Relaxed crystal structures

Ba2YFeO5 (P21/c), relaxed in r2SCAN+U:
{"group": "P2_1/c", "cell": {"a": 7.837, "b": 6.085, "c": 14.631, "beta": 120.41}, "sites": [["Ba", "4e", 0.1127, 0.241, 0.1184], ["Ba", "4e", 0.366, 0.738, 0.3479], ["Y", "4e", 0.138, 0.2516, 0.87], ["Fe", "4e", 0.3411, 0.7353, 0.0837], ["O", "4e", 0.0289, 0.5507, 0.7751], ["O", "4e", 0.1588, 0.735, 0.6314], ["O", "4e", 0.2555, 0.5492, 0.4761], ["O", "4e", 0.2899, 0.046, 0.5212], ["O", "4e", 0.3858, 0.2343, 0.8226]]}

Sr2FeAlO5 (Ima2), relaxed in r2SCAN+U:
{"group": "Ima2", "cell": {"a": 14.915, "b": 5.739, "c": 5.517}, "sites": [["Sr", "8c", 0.1128, 0.0178, 0.499], ["Fe", "4a", 0, 0, 0.0031], ["Al", "4b", 0.25, 0.9256, 0.9773], ["O", "8c", 0.9902, 0.2525, 0.2517], ["O", "8c", 0.146, 0.0614, 0.0171], ["O", "4b", 0.25, 0.8182, 0.6754]]}

Ca2FeAlO5 (P21/m), relaxed in r2SCAN+U:
{"group": "P2_1/m", "cell": {"a": 5.323, "b": 14.57, "c": 5.518, "beta": 89.93}, "sites": [["Ca", "4f", 0.4868, 0.1072, 0.0259], ["Ca", "4f", 0.9909, 0.1071, 0.4741], ["Fe", "2a", 0, 0, 0], ["Al", "2d", 0.5, 0, 0.5], ["Al", "2e", 0.948, 0.25, 0.9315], ["Fe", "2e", 0.4486, 0.25, 0.5724], ["O", "4f", 0.2582, 0.9871, 0.2545], ["O", "4f", 0.7468, 0.9871, 0.26], ["O", "4f", 0.0229, 0.1454, 0.0682], ["O", "4f", 0.5145, 0.1362, 0.4381], ["O", "2e", 0.6138, 0.25, 0.8817], ["O", "2e", 0.0915, 0.25, 0.6384]]}

Ca2FeAlO5 (Ima2), relaxed in r2SCAN+U:
{"group": "Ima2", "cell": {"a": 14.981, "b": 5.344, "c": 5.231}, "sites": [["Ca", "8c", 0.1047, 0.0189, 0], ["Al", "4a", 0, 0, 0.4939], ["Fe", "4b", 0.25, 0.563, 0.0495], ["O", "4b", 0.25, 0.6063, 0.4125], ["O", "8c", 0.0089, 0.7481, 0.2447], ["O", "8c", 0.1347, 0.049, 0.4811]]}

Sr2FeScO5 (Ima2), relaxed in r2SCAN+U:
{"group": "Ima2", "cell": {"a": 15.247, "b": 5.915, "c": 5.72}, "sites": [["Sr", "8c", 0.1109, 0.0189, 0.5], ["Sc", "4a", 0, 0, 0.0066], ["Fe", "4b", 0.25, 0.9309, 0.9715], ["O", "8c", 0.9873, 0.2532, 0.2548], ["O", "8c", 0.1422, 0.0671, 0.0266], ["O", "4b", 0.25, 0.8431, 0.6493]]}

LiFeB2O5 (P-1), relaxed in r2SCAN+U:
{"group": "P-1", "cell": {"a": 6.176, "b": 6.165, "c": 9.137, "alpha": 104.48, "beta": 89.14, "gamma": 91.72}, "sites": [["Fe", "2i", 0.3761, 0.21, 0.3524], ["Li", "2i", 0.8719, 0.2232, 0.3611], ["Fe", "2i", 0.1149, 0.3695, 0.1026], ["Li", "2i", 0.6107, 0.3596, 0.0993], ["B", "2i", 0.3457, 0.6844, 0.3587], ["B", "2i", 0.8451, 0.6795, 0.355], ["B", "2i", 0.165, 0.8766, 0.1683], ["B", "2i", 0.6716, 0.8853, 0.1722], ["O", "2i", 0.1233, 0.6905, 0.0563], ["O", "2i", 0.6539, 0.7095, 0.0478], ["O", "2i", 0.121, 0.0913, 0.1732], ["O", "2i", 0.5891, 0.0913, 0.186], ["O", "2i", 0.3562, 0.4761, 0.2617], ["O", "2i", 0.8901, 0.4796, 0.2576], ["O", "2i", 0.2731, 0.8606, 0.3011], ["O", "2i", 0.7778, 0.8615, 0.3024], ["O", "2i", 0.3959, 0.7295, 0.5047], ["O", "2i", 0.8618, 0.7155, 0.5078]]}

NaFeB2O5 (P-1), relaxed in r2SCAN:
{"group": "P-1", "cell": {"a": 6.654, "b": 6.232, "c": 9.334, "alpha": 106.39, "beta": 91.01, "gamma": 89.38}, "sites": [["Fe", "2i", 0.3717, 0.2132, 0.3571], ["Na", "2i", 0.8714, 0.2337, 0.3761], ["Fe", "2i", 0.1111, 0.3658, 0.1013], ["Na", "2i", 0.6127, 0.3551, 0.0932], ["B", "2i", 0.3474, 0.6873, 0.3553], ["B", "2i", 0.8399, 0.6735, 0.3484], ["B", "2i", 0.159, 0.8787, 0.1741], ["B", "2i", 0.6731, 0.8842, 0.1789], ["O", "2i", 0.1094, 0.6919, 0.065], ["O", "2i", 0.6792, 0.7194, 0.0475], ["O", "2i", 0.126, 0.0942, 0.1765], ["O", "2i", 0.5676, 0.0779, 0.1997], ["O", "2i", 0.3372, 0.4732, 0.2634], ["O", "2i", 0.9007, 0.484, 0.2457], ["O", "2i", 0.2667, 0.864, 0.3045], ["O", "2i", 0.7773, 0.8613, 0.3061], ["O", "2i", 0.4235, 0.737, 0.4936], ["O", "2i", 0.8351, 0.6876, 0.4966]]}

Sr2FeScO5 (P21/c), relaxed in r2SCAN+U:
{"group": "P2_1/c", "cell": {"a": 7.441, "b": 5.73, "c": 13.687, "beta": 119.08}, "sites": [["Sr", "4e", 0.1011, 0.2392, 0.1156], ["Sr", "4e", 0.352, 0.7385, 0.331], ["Sc", "4e", 0.1406, 0.2435, 0.8683], ["Fe", "4e", 0.345, 0.7248, 0.0784], ["O", "4e", 0.0296, 0.5348, 0.7732], ["O", "4e", 0.1353, 0.7312, 0.6175], ["O", "4e", 0.2546, 0.5658, 0.4602], ["O", "4e", 0.3044, 0.0838, 0.525], ["O", "4e", 0.3821, 0.2282, 0.8113]]}

Sr2FeScO5 (Pmc21), relaxed in r2SCAN+U:
{"group": "Pmc2_1", "cell": {"a": 7.725, "b": 5.905, "c": 5.719}, "sites": [["Sr", "4c", 0.2211, 0.2768, 0.5], ["Sc", "2a", 0, 0.247, 0.0092], ["Fe", "2b", 0.5, 0.171, 0.9663], ["O", "2a", 0, 0.0112, 0.2724], ["O", "2a", 0, 0.5134, 0.2489], ["O", "4c", 0.2847, 0.298, 0.0283], ["O", "2b", 0.5, 0.1079, 0.6369]]}

Ca2FeAlO5 (Pmc21), relaxed in r2SCAN+U:
{"group": "Pmc2_1", "cell": {"a": 7.616, "b": 5.276, "c": 5.211}, "sites": [["Ca", "4c", 0.2089, 0.2658, 0.5], ["Al", "2a", 0, 0.2487, 0.0054], ["Fe", "2b", 0.5, 0.1804, 0.9455], ["O", "2a", 0, 0.0015, 0.2573], ["O", "2a", 0, 0.5041, 0.2527], ["O", "4c", 0.2691, 0.2762, 0.0161], ["O", "2b", 0.5, 0.1581, 0.5781]]}

Ca2FeScO5 (Pmc21), relaxed in r2SCAN+U:
{"group": "Pmc2_1", "cell": {"a": 7.315, "b": 5.93, "c": 5.599}, "sites": [["Ca", "4c", 0.2253, 0.3212, 0.5], ["Sc", "2a", 0, 0.2252, 0.0372], ["Fe", "2b", 0.5, 0.1517, 0.9757], ["O", "2a", 0, 0.0726, 0.3705], ["O", "2a", 0, 0.5456, 0.2607], ["O", "4c", 0.2893, 0.2977, 0.0741], ["O", "2b", 0.5, 0.1379, 0.6301]]}

Sr2FeCrO5 (Pmc21), relaxed in r2SCAN+U:
{"group": "Pmc2_1", "cell": {"a": 7.732, "b": 5.63, "c": 5.528}, "sites": [["Sr", "4c", 0.2135, 0.2611, 0.5], ["Cr", "2a", 0, 0.2519, 0.0045], ["Fe", "2b", 0.5, 0.1787, 0.9605], ["O", "2a", 0, 0, 0.2545], ["O", "2a", 0, 0.5043, 0.2507], ["O", "4c", 0.272, 0.2798, 0.0133], ["O", "2b", 0.5, 0.1186, 0.6226]]}

Ca2FeCrO5 (Pmc21), relaxed in r2SCAN+U:
{"group": "Pmc2_1", "cell": {"a": 7.423, "b": 5.564, "c": 5.392}, "sites": [["Ca", "4c", 0.2129, 0.2845, 0.5], ["Cr", "2a", 0, 0.2462, 0.022], ["Fe", "2b", 0.5, 0.1691, 0.9565], ["O", "2a", 0, 0.0274, 0.3017], ["O", "2a", 0, 0.5239, 0.25], ["O", "4c", 0.2755, 0.2911, 0.0397], ["O", "2b", 0.5, 0.1443, 0.6013]]}
